Relaxed structures from a DFT study of the aqueous cleavage of the Si-Si bond of SiH(SiH3)(OH)-SiH3 (a cluster model of silicon) by H3PO4; 3 further explicit waters

They can include metastable forms and fragments. Learned potentials proposed many of the starting structures.

The reactants' complex (17 H, 8 O, 1 P and 3 Si atoms, singlet), relaxed in B3LYP-D4 in a continuum of water:
29
pbc="F F F"
O 0.519 -0.752 -0.173
Si 0.167 -2.226 0.569
Si -1.192 -3.382 -0.956
Si -0.917 -1.82 2.618
O -1.62 0.824 -0.454
P -1.588 2.173 0.367
O -0.706 1.915 1.65
O -2.946 2.626 0.723
O -0.848 3.243 -0.52
O 1.075 0.205 -2.725
O 1.77 1.302 0.964
O 1.502 2.531 -1.429
H 1.103 -0.107 0.312
H 1.435 -2.969 0.806
H -1.549 -4.712 -0.396
H -2.44 -2.613 -1.202
H -0.485 -3.575 -2.25
H -2.216 -1.139 2.383
H -0.078 -0.959 3.493
H -1.172 -3.108 3.318
H -0.806 0.246 -0.395
H 0.263 1.707 1.483
H 1.413 1.73 -2.015
H 1.85 -0.217 -3.125
H 0.902 -0.3 -1.9
H 2.565 1.357 1.515
H 1.921 1.851 0.156
H 0.056 2.985 -0.897
H 2.021 3.186 -1.92

The products' complex (17 H, 8 O, 1 P and 3 Si atoms, singlet), relaxed in B3LYP-D4 in a continuum of water:
29
pbc="F F F"
O 1.113 -1.154 -1.119
Si 1.399 -1.08 0.507
Si 1.106 -3.176 1.529
Si 1.429 3.217 0.995
O -1.858 1.204 0.9
P -1.165 0.053 1.7
O 0.329 0.026 1.18
O -1.791 -1.326 1.259
O -1.271 0.25 3.156
O 0.825 1.285 -2.476
O -1.737 1.068 -1.688
O -1.574 -1.62 -1.347
H 0.936 2.868 2.349
H 2.732 -0.476 0.666
H 0.741 -3.006 2.958
H 0.04 -3.938 0.831
H 2.378 -3.941 1.441
H 0.305 3.219 0.032
H 2.031 4.575 1.037
H 2.462 2.246 0.565
H -1.8 1.176 -0.116
H 0.217 -1.484 -1.376
H -1.814 -1.508 0.267
H 1.078 0.423 -2.077
H 0.978 1.179 -3.427
H -2.355 1.632 -2.178
H -0.826 1.251 -2.049
H -2.101 -2.25 -1.863
H -1.81 -0.713 -1.659

An intermediate (17 H, 8 O, 1 P and 3 Si atoms, singlet), relaxed in B3LYP-D4 in a continuum of water:
29
pbc="F F F"
O -0.902 0.758 -1.03
Si -1.275 -0.786 -1.48
Si 0.522 -1.89 -2.511
Si 2.193 1.605 -1.832
O 0.366 -1.81 1.328
P -1.118 -1.863 1.336
O -1.577 -3.294 1.796
O -1.735 -1.623 -0.087
O -1.834 -0.871 2.303
O 1.812 0.315 1.102
O 0.672 2.022 2.618
O -1.756 1.571 1.451
H 0.07 1.013 -1.068
H -2.522 -0.758 -2.267
H 0.034 -3.212 -2.988
H 0.991 -1.101 -3.677
H 1.641 -2.101 -1.562
H 2.93 2.895 -1.528
H 3.331 0.784 -2.403
H 1.503 2.008 -3.12
H 1.009 2.922 2.487
H -2.537 -3.437 1.877
H -1.851 0.108 2.012
H 1.762 0.682 0.129
H 1.238 -0.523 1.162
H 1.382 1.027 1.718
H -0.248 2.024 2.259
H -1.534 1.431 0.498
H -2.566 2.103 1.477

A reactant or product on its own (7 H, 5 O, 1 P and 2 Si atoms, singlet), relaxed in B3LYP-D4 in a continuum of water:
15
pbc="F F F"
O 0.292 2.364 2.251
P -0.089 1.107 1.592
O -1.162 1.223 0.429
O -0.655 0.095 2.667
O 1.069 0.372 0.845
Si 1.361 -0.281 -0.687
O 1.685 0.935 -1.746
Si -0.495 -1.576 -1.322
H -2 1.663 0.655
H -0.937 -0.775 2.33
H 2.631 -1.006 -0.512
H 0.954 1.447 -2.128
H -1.439 -0.755 -2.121
H -0.034 -2.724 -2.146
H -1.181 -2.088 -0.108
